Relaxed structures from a DFT study of Se on Si's site in Si (Fd-3m)

They can include metastable forms and reference structures, such as a clean host or a free molecule. Learned potentials proposed many of the starting structures, and made any amorphous part.

A periodic cell (SeSi255, charge +2), relaxed in DD-r2SCAN (8.5% exact exchange):
256
Lattice="-10.8755 10.8755 10.8755 10.8755 -10.8755 10.8755 10.8755 10.8755 -10.8755" pbc="T T T"
Si 9.515 9.516 -9.514
Si 10.873 8.155 -8.157
Si 8.156 10.876 -8.156
Si 9.515 6.796 -6.795
Si 6.797 9.518 -6.797
Si 6.798 14.949 -6.798
Si 5.436 5.445 -5.438
Si 8.155 8.156 -5.44
Si 13.593 8.155 -5.443
Si 5.439 10.875 -5.436
Si 10.874 10.874 -5.443
Si 5.445 16.304 -5.43
Si 4.09 4.084 -4.072
Si 9.519 4.08 -4.076
Si 14.955 4.08 -4.077
Si 6.798 6.8 -4.076
Si 12.236 6.796 -4.083
Si 4.078 9.518 -4.077
Si 9.515 9.517 -4.083
Si 6.798 12.237 -4.077
Si 4.077 14.949 -4.077
Si 5.436 2.718 -2.711
Si 16.31 2.719 -2.717
Si 8.154 5.436 -2.721
Si 13.589 5.437 -2.719
Si 10.867 8.149 -2.728
Si 5.435 8.156 -2.72
Si 2.718 10.876 -2.719
Si 8.155 10.871 -2.719
Si 5.438 13.592 -2.717
Si 2.723 16.313 -2.718
Si 9.515 1.361 -1.36
Si 20.39 1.358 -1.355
Si 1.36 4.08 -1.355
Si 6.798 4.08 -1.356
Si 12.236 4.074 -1.36
Si 4.079 6.796 -1.36
Si 9.513 6.795 -1.361
Si 1.361 9.516 -1.36
Si 6.792 9.517 -1.36
Si 4.076 12.236 -1.36
Si 4.077 17.672 -1.355
Si 4.08 1.362 -1.349
Si 1.357 20.39 -1.349
Si -0.002 0.001 0.005
Si 5.439 -0.001 0.005
Si 10.873 -0.001 -0.001
Si 16.314 0.001 -0.001
Si 2.717 2.721 0.005
Si 8.155 2.717 0
Si 13.593 2.714 -0.001
Si -0.001 5.44 0.003
Si 5.435 5.436 0
Si 10.867 5.428 -0.007
Si 16.312 5.431 0.001
Si 8.146 8.149 -0.007
Si 13.561 8.138 -0.019
Si 2.718 8.155 -0.001
Si 10.856 10.843 -0.019
Si 0.005 10.877 -0.001
Si 5.432 10.874 -0.001
Si 2.719 13.596 -0.001
Si 8.149 13.594 0.001
Si 0.002 16.315 0
Si 4.079 -1.36 1.362
Si 9.515 -1.357 1.359
Si 14.954 -1.357 1.359
Si 1.358 1.361 1.362
Si 6.797 1.36 1.362
Si 12.234 1.357 1.359
Si 17.673 1.358 1.359
Si 4.078 4.079 1.362
Si 9.514 4.074 1.361
Si 14.956 4.068 1.357
Si 1.361 6.797 1.359
Si 6.792 6.796 1.361
Si 12.235 6.773 1.36
Si -1.35 9.514 1.357
Si 4.075 9.515 1.359
Si 9.491 9.517 1.36
Si 1.361 12.236 1.359
Si 6.787 12.237 1.357
Si -1.355 14.955 1.361
Si 4.076 14.955 1.359
Si 1.359 17.672 1.362
Si 5.439 -2.72 2.72
Si 10.874 -2.714 2.72
Si 16.314 -2.714 2.718
Si 2.718 0 2.719
Si 8.156 0 2.719
Si 13.594 0 2.719
Si -0.002 2.721 2.72
Si 5.439 2.721 2.718
Si 10.873 2.714 2.718
Si 16.314 2.714 2.72
Si -2.719 5.437 2.724
Si 2.718 5.438 2.719
Si 8.155 5.437 2.714
Si 13.594 5.42 2.719
Si 10.856 8.138 2.686
Si 0.005 8.155 2.72
Si 5.432 8.155 2.718
Si -2.701 10.876 2.719
Si 2.718 10.876 2.719
Si 8.138 10.876 2.719
Si 0.005 13.596 2.718
Si 5.432 13.596 2.72
Si 2.718 16.313 2.719
Si 9.514 -4.074 4.077
Si 14.956 -4.068 4.081
Si 1.358 -1.36 4.076
Si 6.797 -1.36 4.076
Si 12.234 -1.357 4.079
Si -1.361 1.36 4.076
Si 4.079 1.361 4.076
Si 9.515 1.357 4.079
Si 14.954 1.357 4.079
Si 1.359 4.079 4.076
Si 6.798 4.08 4.08
Si 12.232 4.068 4.081
Si -1.355 6.796 4.077
Si 4.076 6.797 4.079
Si 9.51 6.792 4.091
Si 14.953 6.773 4.078
Si -4.054 9.517 4.078
Si 1.361 9.515 4.079
Si 6.787 9.514 4.081
Si -1.35 12.237 4.081
Si 4.075 12.236 4.079
Si 9.491 12.235 4.078
Si -4.073 14.96 4.091
Si 1.361 14.955 4.079
Si 6.792 14.955 4.077
Si 12.146 9.428 4.167
Si 5.435 -5.436 5.438
Si 10.867 -5.428 5.446
Si 8.155 -2.716 5.438
Si 13.593 -2.714 5.439
Si 5.439 0.001 5.433
Si 10.873 0.001 5.44
Si -2.718 2.717 5.438
Si 2.72 2.721 5.433
Si 8.158 2.719 5.436
Si 13.595 2.714 5.439
Si 0.002 5.436 5.438
Si 5.438 5.44 5.436
Si 10.876 5.431 5.437
Si -2.71 8.149 5.446
Si 2.719 8.155 5.44
Si 8.149 8.158 5.437
Si 0.005 10.874 5.439
Si 5.432 10.877 5.439
Si -2.712 13.594 5.437
Si 2.718 13.596 5.44
Si 8.146 13.602 5.446
Si -0.001 16.312 5.436
Si -5.419 10.843 5.457
Si 9.513 -6.795 6.8
Si 6.798 -4.08 6.794
Si 12.236 -4.074 6.798
Si 4.08 -1.362 6.787
Si 9.515 -1.361 6.798
Si 1.357 1.362 6.787
Si 6.798 1.358 6.793
Si 12.234 1.357 6.798
Si -1.362 4.08 6.794
Si 4.077 4.08 6.793
Si 9.514 4.075 6.799
Si -4.077 6.795 6.8
Si 1.357 6.796 6.798
Si 6.794 6.796 6.799
Si 12.222 6.792 6.803
Si -6.798 9.517 6.822
Si -1.355 9.517 6.798
Si 4.076 9.516 6.798
Si 9.51 9.504 6.803
Si -4.073 12.248 6.803
Si 1.361 12.236 6.798
Si 6.792 12.234 6.798
Si 5.436 -2.718 8.15
Si 2.718 0 8.139
Si 0 2.718 8.15
Si 5.445 2.727 8.147
Si 10.867 -8.149 8.167
Si 8.154 -5.435 8.159
Si 13.589 -5.437 8.158
Si 10.875 -2.716 8.158
Si 8.157 0.005 8.156
Si 10.877 2.719 8.155
Si -2.717 5.436 8.159
Si 2.723 5.439 8.156
Si 8.158 5.44 8.155
Si -5.431 8.149 8.167
Si 0.002 8.156 8.158
Si 5.438 8.159 8.155
Si 10.876 8.158 8.164
Si -8.157 10.876 8.175
Si -2.719 10.871 8.158
Si 2.718 10.876 8.157
Si 8.155 10.881 8.158
Si -0.001 13.592 8.155
Si 6.798 -6.8 9.515
Si 4.09 -4.084 9.511
Si 9.519 -4.08 9.515
Si 1.359 -1.359 9.492
Si 6.802 -1.372 9.511
Si -1.366 1.372 9.511
Si 4.078 1.359 9.492
Si 9.52 1.358 9.515
Si -4.082 4.08 9.515
Si 1.347 4.084 9.511
Si 6.799 4.081 9.514
Si 12.233 4.08 9.515
Si -1.362 6.8 9.515
Si 4.077 6.802 9.515
Si 9.514 6.796 9.519
Si -4.078 9.517 9.521
Si 1.359 9.518 9.516
Si 6.798 9.515 9.515
Si 4.078 12.233 9.516
Si 8.155 -8.156 10.878
Si 8.163 -2.718 10.877
Si 5.456 0.033 10.857
Si 2.751 2.738 10.857
Si 8.166 2.727 10.868
Si -5.438 5.436 10.878
Si 0 5.445 10.877
Si 5.445 5.448 10.868
Si -8.156 8.155 10.881
Si -2.718 8.156 10.878
Si 2.72 8.162 10.874
Si 8.158 8.159 10.875
Si 4.166 -1.447 12.147
Si 1.271 1.447 12.147
Si 9.515 -6.796 12.234
Si 6.802 -4.084 12.223
Si 6.821 1.359 12.235
Si -1.366 4.084 12.223
Si 4.078 4.103 12.235
Si -4.078 6.796 12.234
Si 1.357 6.808 12.233
Si 6.798 6.802 12.236
Si 5.456 -2.738 13.627
Se 2.718 0 13.595
Si -0.02 2.738 13.627
Si 5.456 2.738 13.562
Si -2.72 5.439 13.6
Si 8.157 5.439 13.59
Si 2.718 5.456 13.595
Si 4.166 1.448 15.042
Si 1.359 4.103 14.954
Si -6.797 6.797 14.952
Si 2.751 -2.738 16.333
Si -0.02 0.033 16.333
Si 2.686 2.738 16.333
Si 1.359 1.359 17.698

A periodic cell (SeSi255, charge +1, net moment 1 μB), relaxed in DD-r2SCAN (8.5% exact exchange):
256
Lattice="-10.8755 10.8755 10.8755 10.8755 -10.8755 10.8755 10.8755 10.8755 -10.8755" pbc="T T T"
Si 9.515 9.516 -9.515
Si 10.875 8.157 -8.157
Si 8.156 10.876 -8.156
Si 9.517 6.799 -6.796
Si 6.796 9.517 -6.797
Si 6.798 14.95 -6.797
Si 8.154 8.156 -5.439
Si 13.592 8.156 -5.44
Si 5.436 10.875 -5.438
Si 10.874 10.874 -5.44
Si 5.442 16.306 -5.432
Si 4.082 4.086 -4.071
Si 9.516 4.079 -4.078
Si 6.796 6.798 -4.078
Si 12.234 6.796 -4.081
Si 4.077 9.517 -4.078
Si 9.513 9.516 -4.081
Si 6.794 12.235 -4.08
Si 4.077 14.95 -4.076
Si 5.435 2.718 -2.715
Si 16.31 2.72 -2.717
Si 2.714 5.442 -2.714
Si 8.153 5.436 -2.72
Si 13.59 5.434 -2.723
Si 5.435 8.156 -2.72
Si 10.869 8.151 -2.726
Si 2.718 10.876 -2.719
Si 8.151 10.872 -2.723
Si 5.437 13.592 -2.717
Si 2.721 16.309 -2.714
Si 4.078 1.361 -1.353
Si 9.517 1.36 -1.357
Si 14.953 1.359 -1.359
Si 20.389 1.359 -1.356
Si 1.359 4.08 -1.355
Si 6.796 4.079 -1.358
Si 12.234 4.075 -1.361
Si 4.077 6.799 -1.357
Si 9.513 6.796 -1.361
Si 14.958 6.791 -1.366
Si 1.359 9.516 -1.359
Si 6.793 9.516 -1.361
Si 12.232 9.515 -1.375
Si 4.076 12.235 -1.359
Si 9.508 12.24 -1.366
Si 1.358 14.952 -1.357
Si 4.077 17.671 -1.356
Si 1.357 20.391 -1.353
Si -0.002 0.001 0.003
Si 5.438 -0.001 0.003
Si 10.875 -0.001 0.001
Si 16.311 0.001 0.001
Si 2.717 2.72 0.003
Si 8.154 2.717 0
Si 13.592 2.716 0
Si -0.002 5.439 0.002
Si 5.435 5.437 0
Si 10.869 5.431 -0.005
Si 16.311 5.435 0.002
Si 13.57 8.138 -0.018
Si 2.717 8.157 0.001
Si 8.148 8.151 -0.005
Si 0.002 10.877 0
Si 5.434 10.874 0
Si 10.855 10.853 -0.019
Si 2.719 13.594 0.001
Si 8.153 13.593 0.002
Si 0.001 16.315 0
Si 4.077 -1.359 1.361
Si 9.515 -1.359 1.36
Si 14.953 -1.358 1.36
Si 1.359 1.359 1.361
Si 6.796 1.359 1.361
Si 12.234 1.358 1.36
Si 17.672 1.359 1.36
Si -1.359 4.077 1.36
Si 4.077 4.079 1.361
Si 9.513 4.075 1.36
Si 14.954 4.073 1.359
Si 1.359 6.797 1.36
Si 6.793 6.796 1.36
Si 12.232 6.782 1.359
Si -1.355 9.515 1.359
Si 4.076 9.516 1.36
Si 9.499 9.515 1.359
Si 1.36 12.235 1.36
Si 6.79 12.236 1.359
Si -1.357 14.956 1.36
Si 4.076 14.954 1.36
Si 1.359 17.673 1.361
Si 5.436 -2.718 2.72
Si 10.874 -2.716 2.721
Si 16.313 -2.716 2.718
Si 2.718 0 2.719
Si 8.156 0 2.719
Si 13.593 0 2.719
Si -0.001 2.718 2.72
Si 5.436 2.718 2.719
Si 10.874 2.716 2.718
Si 16.313 2.716 2.721
Si -2.716 5.433 2.723
Si 2.718 5.438 2.719
Si 8.151 5.433 2.716
Si 13.593 5.428 2.719
Si 10.855 8.137 2.697
Si 0.001 8.156 2.721
Si 5.434 8.156 2.718
Si -2.71 10.876 2.719
Si 2.718 10.876 2.719
Si 8.145 10.876 2.719
Si 0.002 13.595 2.718
Si 5.434 13.595 2.721
Si -2.715 16.318 2.716
Si 2.718 16.313 2.719
Si 4.077 -4.078 4.078
Si 9.513 -4.075 4.078
Si 14.954 -4.073 4.08
Si 1.359 -1.359 4.077
Si 6.796 -1.359 4.078
Si 12.234 -1.358 4.079
Si -1.361 1.359 4.078
Si 4.077 1.359 4.077
Si 9.515 1.359 4.079
Si 14.952 1.358 4.079
Si 1.359 4.078 4.078
Si 6.794 4.077 4.079
Si 12.233 4.073 4.08
Si -1.357 6.796 4.078
Si 4.076 6.797 4.079
Si 9.508 6.79 4.084
Si 14.954 6.782 4.08
Si -4.064 9.515 4.08
Si 1.36 9.516 4.079
Si 6.79 9.515 4.08
Si -1.355 12.236 4.08
Si 4.076 12.235 4.079
Si 9.5 12.236 4.08
Si -4.072 14.961 4.084
Si 1.359 14.954 4.079
Si 6.793 14.956 4.078
Si 12.132 9.414 4.181
Si 5.435 -5.437 5.439
Si 10.869 -5.431 5.443
Si 16.311 -5.435 5.437
Si 8.154 -2.717 5.439
Si 13.592 -2.716 5.439
Si 5.437 0.001 5.435
Si 10.875 0.001 5.438
Si -2.719 2.717 5.439
Si 2.719 2.72 5.435
Si 8.157 2.72 5.436
Si 13.594 2.716 5.439
Si 0.001 5.437 5.439
Si 5.437 5.439 5.436
Si 10.876 5.435 5.437
Si -2.713 8.151 5.443
Si 2.719 8.158 5.438
Si 8.152 8.158 5.437
Si 0.001 10.874 5.439
Si 5.434 10.877 5.439
Si -2.717 13.593 5.437
Si 2.717 13.594 5.438
Si 8.149 13.6 5.444
Si -0.002 16.312 5.436
Si -5.419 10.853 5.458
Si 9.513 -6.795 6.799
Si 6.796 -4.078 6.797
Si 12.234 -4.075 6.799
Si 4.078 -1.361 6.792
Si 9.517 -1.36 6.796
Si 1.357 1.361 6.792
Si 6.798 1.359 6.794
Si 12.234 1.359 6.798
Si -1.361 4.078 6.796
Si 4.077 4.08 6.794
Si 9.515 4.077 6.798
Si -4.078 6.795 6.799
Si 1.358 6.799 6.796
Si 6.795 6.797 6.798
Si 12.229 6.79 6.805
Si -6.797 9.515 6.813
Si -1.357 9.516 6.799
Si 4.076 9.516 6.798
Si 9.508 9.511 6.805
Si -4.072 12.241 6.805
Si 1.359 12.235 6.798
Si 6.793 12.235 6.8
Si 4.077 14.952 6.796
Si 2.718 0 8.147
Si 5.442 2.724 8.15
Si 10.869 -8.151 8.164
Si 8.153 -5.436 8.159
Si 5.435 -2.717 8.154
Si 10.874 -2.717 8.158
Si 8.16 0.003 8.153
Si 0 2.718 8.154
Si 10.876 2.72 8.156
Si -2.718 5.436 8.159
Si 2.721 5.442 8.152
Si 8.158 5.44 8.155
Si -5.433 8.151 8.164
Si 0.001 8.156 8.158
Si 5.437 8.159 8.156
Si 10.876 8.158 8.16
Si -8.158 10.876 8.167
Si -2.715 10.872 8.162
Si 2.718 10.876 8.157
Si 8.151 10.879 8.162
Si -0.002 13.593 8.156
Si 6.796 -6.798 9.517
Si 9.516 -4.078 9.516
Si 6.803 -1.365 9.509
Si 4.079 1.361 9.501
Si 9.518 1.359 9.515
Si -4.08 4.078 9.516
Si 1.353 4.086 9.509
Si 6.798 4.08 9.515
Si -1.361 6.798 9.516
Si 4.077 6.801 9.515
Si 9.515 6.797 9.517
Si -4.078 9.516 9.52
Si 1.358 9.517 9.517
Si 6.794 9.516 9.519
Si 8.154 -8.156 10.878
Si 8.158 -2.717 10.877
Si 5.456 0.023 10.857
Si 2.74 2.738 10.856
Si 8.163 2.724 10.871
Si -5.438 5.436 10.878
Si 0 5.441 10.877
Si 5.442 5.445 10.871
Si -8.157 8.156 10.878
Si -2.719 8.156 10.878
Si 2.719 8.159 10.875
Si 8.157 8.159 10.875
Si 4.178 -1.46 12.135
Si 1.256 1.462 12.133
Si 6.803 -4.085 12.23
Si 6.812 1.361 12.234
Si -1.368 4.085 12.23
Si 4.079 4.094 12.234
Si -4.081 6.799 12.235
Si 1.357 6.803 12.234
Si 6.798 6.801 12.236
Si 5.456 -2.738 13.618
Se 2.718 0 13.595
Si -0.02 2.738 13.617
Si 5.456 2.738 13.572
Si -2.724 5.442 13.598
Si 2.718 5.448 13.595
Si 1.357 4.094 14.956
Si 4.18 1.461 15.056
Si 2.74 -2.738 16.333
Si -0.02 0.023 16.333
Si 2.695 2.738 16.333
Si 1.357 1.361 17.689

A periodic cell (SeSi255), relaxed in DD-r2SCAN (8.5% exact exchange):
256
Lattice="-10.8755 10.8755 10.8755 10.8755 -10.8755 10.8755 10.8755 10.8755 -10.8755" pbc="T T T"
Si 9.516 9.517 -9.516
Si 10.877 8.159 -8.157
Si 8.156 10.875 -8.156
Si 9.519 6.801 -6.798
Si 6.796 9.516 -6.798
Si 8.154 8.156 -5.439
Si 13.592 8.157 -5.438
Si 10.875 10.874 -5.438
Si 5.44 16.308 -5.434
Si 4.077 4.085 -4.072
Si 6.794 6.796 -4.08
Si 12.233 6.795 -4.081
Si 4.076 9.516 -4.079
Si 9.513 9.515 -4.081
Si 6.792 12.234 -4.082
Si 4.078 14.951 -4.075
Si 16.311 2.72 -2.717
Si 2.716 5.444 -2.712
Si 8.153 5.435 -2.721
Si 13.591 5.431 -2.725
Si 5.435 8.156 -2.72
Si 10.871 8.153 -2.723
Si 2.718 10.876 -2.719
Si 8.149 10.873 -2.725
Si 5.438 13.593 -2.717
Si 2.72 16.306 -2.712
Si 4.077 1.359 -1.357
Si 9.519 1.358 -1.355
Si 14.952 1.36 -1.358
Si 20.388 1.36 -1.356
Si 1.357 4.081 -1.356
Si 6.794 4.076 -1.36
Si 12.233 4.076 -1.361
Si 4.076 6.801 -1.355
Si 9.514 6.796 -1.36
Si 14.952 6.791 -1.365
Si 1.358 9.517 -1.358
Si 6.793 9.515 -1.361
Si 12.23 9.513 -1.367
Si 4.078 12.234 -1.358
Si 9.509 12.235 -1.365
Si 1.36 14.95 -1.355
Si 4.078 17.67 -1.356
Si -0.001 0.001 0.001
Si 5.437 -0.001 0.001
Si 10.877 -0.001 0.003
Si 16.31 0.001 0.003
Si 2.716 2.719 0.001
Si 8.154 2.717 -0.001
Si 13.592 2.718 0.001
Si -0.002 5.439 0.002
Si 5.435 5.437 -0.001
Si 10.871 5.433 -0.003
Si 13.578 8.139 -0.017
Si 2.717 8.159 0.003
Si 8.151 8.153 -0.003
Si -0.001 10.877 0
Si 5.436 10.874 0.001
Si 10.856 10.86 -0.018
Si 2.719 13.592 0.003
Si 0.001 16.315 -0.001
Si 4.076 -1.359 1.361
Si 9.516 -1.36 1.361
Si 14.952 -1.358 1.361
Si 1.359 1.359 1.361
Si 6.795 1.359 1.36
Si 12.235 1.358 1.361
Si 17.671 1.36 1.361
Si -1.357 4.075 1.361
Si 4.076 4.078 1.359
Si 9.512 4.076 1.359
Si 14.953 4.077 1.36
Si 1.358 6.798 1.361
Si 6.793 6.795 1.359
Si 12.23 6.79 1.356
Si -1.359 9.516 1.36
Si 4.076 9.517 1.361
Si 9.508 9.512 1.356
Si 1.359 12.234 1.361
Si 6.794 12.235 1.36
Si -1.358 14.956 1.359
Si 4.078 14.953 1.361
Si 1.359 17.673 1.36
Si 5.434 -2.717 2.72
Si 10.874 -2.718 2.721
Si 16.312 -2.718 2.718
Si 2.718 0 2.719
Si 8.156 0 2.719
Si 13.593 0 2.719
Si 0.001 2.717 2.72
Si 5.434 2.717 2.718
Si 10.874 2.718 2.718
Si 16.312 2.718 2.721
Si -2.713 5.431 2.722
Si 2.718 5.438 2.719
Si 8.149 5.431 2.717
Si 13.593 5.435 2.719
Si 10.856 8.139 2.704
Si -0.001 8.157 2.721
Si 5.436 8.157 2.718
Si -2.718 10.876 2.719
Si 2.718 10.876 2.719
Si 8.153 10.876 2.719
Si -0.001 13.594 2.718
Si 5.436 13.594 2.721
Si -2.713 16.32 2.717
Si 2.718 16.313 2.719
Si 4.076 -4.078 4.079
Si 9.512 -4.076 4.08
Si 14.953 -4.077 4.079
Si 1.359 -1.359 4.078
Si 6.796 -1.359 4.079
Si 12.235 -1.358 4.078
Si -1.36 1.359 4.079
Si 4.076 1.359 4.078
Si 9.516 1.36 4.078
Si 14.952 1.358 4.078
Si -4.077 4.076 4.08
Si 1.359 4.078 4.079
Si 6.792 4.075 4.078
Si 12.234 4.077 4.079
Si -1.358 6.795 4.08
Si 4.078 6.798 4.078
Si 9.509 6.791 4.078
Si 14.956 6.79 4.082
Si -4.072 9.513 4.082
Si 1.359 9.517 4.078
Si 6.794 9.516 4.079
Si -1.359 12.235 4.079
Si 4.076 12.234 4.078
Si 9.508 12.239 4.082
Si -4.073 14.96 4.078
Si 1.358 14.953 4.078
Si 12.121 9.403 4.191
Si 5.435 -5.436 5.439
Si 10.871 -5.433 5.442
Si 8.154 -2.717 5.439
Si 13.592 -2.718 5.438
Si 5.437 0.001 5.437
Si 10.877 0.001 5.436
Si 16.31 -0.001 5.436
Si -2.719 2.717 5.439
Si 2.719 2.719 5.438
Si 8.157 2.72 5.437
Si 13.595 2.718 5.438
Si 0.001 5.437 5.439
Si 5.438 5.439 5.437
Si 10.877 5.439 5.436
Si -2.715 8.153 5.442
Si 2.719 8.159 5.436
Si 8.157 8.159 5.436
Si -0.001 10.874 5.438
Si 5.436 10.877 5.438
Si -2.722 13.592 5.436
Si 2.717 13.592 5.436
Si 8.151 13.598 5.442
Si -0.002 16.312 5.437
Si 13.609 8.138 5.456
Si -5.421 10.86 5.456
Si 10.857 10.891 5.456
Si 9.514 -6.796 6.799
Si 6.794 -4.076 6.799
Si 12.233 -4.076 6.8
Si 4.077 -1.359 6.796
Si 9.518 -1.358 6.794
Si 1.358 1.359 6.796
Si 6.798 1.36 6.795
Si 12.235 1.36 6.797
Si -1.359 4.076 6.799
Si 4.078 4.081 6.795
Si 9.517 4.08 6.796
Si -4.078 6.796 6.799
Si 1.36 6.801 6.794
Si 6.797 6.799 6.796
Si 12.234 6.791 6.804
Si -6.795 9.512 6.805
Si -1.358 9.515 6.8
Si 4.078 9.517 6.797
Si 9.509 9.516 6.804
Si -4.073 12.235 6.804
Si 1.358 12.234 6.797
Si 6.793 12.236 6.8
Si -1.362 14.952 6.796
Si 4.076 14.95 6.794
Si 10.871 -8.153 8.162
Si 8.153 -5.435 8.159
Si 5.434 -2.716 8.159
Si 10.873 -2.717 8.158
Si 2.718 0 8.155
Si 8.162 0.002 8.15
Si 0.001 2.717 8.159
Si 5.44 2.723 8.152
Si 10.876 2.72 8.156
Si -2.718 5.435 8.159
Si 2.72 5.445 8.15
Si 8.158 5.44 8.155
Si -5.435 8.153 8.162
Si 0.001 8.156 8.158
Si 5.438 8.158 8.156
Si 10.877 8.159 8.156
Si -8.158 10.876 8.159
Si -2.713 10.873 8.164
Si 2.718 10.876 8.157
Si 8.149 10.878 8.164
Si -5.441 13.592 8.156
Si -0.002 13.593 8.156
Si 6.794 -6.796 9.518
Si 9.513 -4.076 9.518
Si 6.802 -1.359 9.51
Si 4.081 1.363 9.509
Si 9.518 1.36 9.514
Si -4.078 4.076 9.518
Si 1.359 4.085 9.51
Si 6.798 4.08 9.515
Si -1.359 6.796 9.518
Si 4.078 6.8 9.514
Si 9.517 6.799 9.515
Si -9.517 9.516 9.518
Si -4.077 9.515 9.519
Si 1.359 9.516 9.517
Si 6.792 9.517 9.52
Si 8.154 -8.156 10.878
Si 5.434 -5.436 10.878
Si 8.154 -2.716 10.878
Si 5.454 0.016 10.858
Si -2.719 2.716 10.878
Si 2.733 2.737 10.858
Si 8.161 2.723 10.872
Si -5.438 5.436 10.878
Si 0.001 5.436 10.878
Si 5.44 5.443 10.872
Si -8.156 8.157 10.876
Si -2.719 8.156 10.878
Si 2.719 8.157 10.876
Si 8.157 8.158 10.875
Si 4.188 -1.47 12.124
Si 1.246 1.472 12.122
Si 6.802 -4.084 12.236
Si 6.804 1.363 12.232
Si -1.367 4.085 12.236
Si 4.081 4.086 12.232
Si -4.083 6.801 12.237
Si 1.358 6.799 12.236
Si 6.799 6.8 12.235
Si 5.454 -2.736 13.61
Se 2.718 0 13.595
Si -0.019 2.737 13.61
Si 5.455 2.737 13.58
Si -2.727 5.444 13.597
Si 2.718 5.44 13.595
Si -4.082 4.081 14.955
Si 1.355 4.086 14.958
Si 4.19 1.471 15.066
Si 2.702 2.736 16.331
Si 5.434 5.436 16.311
Si 1.355 1.363 17.681
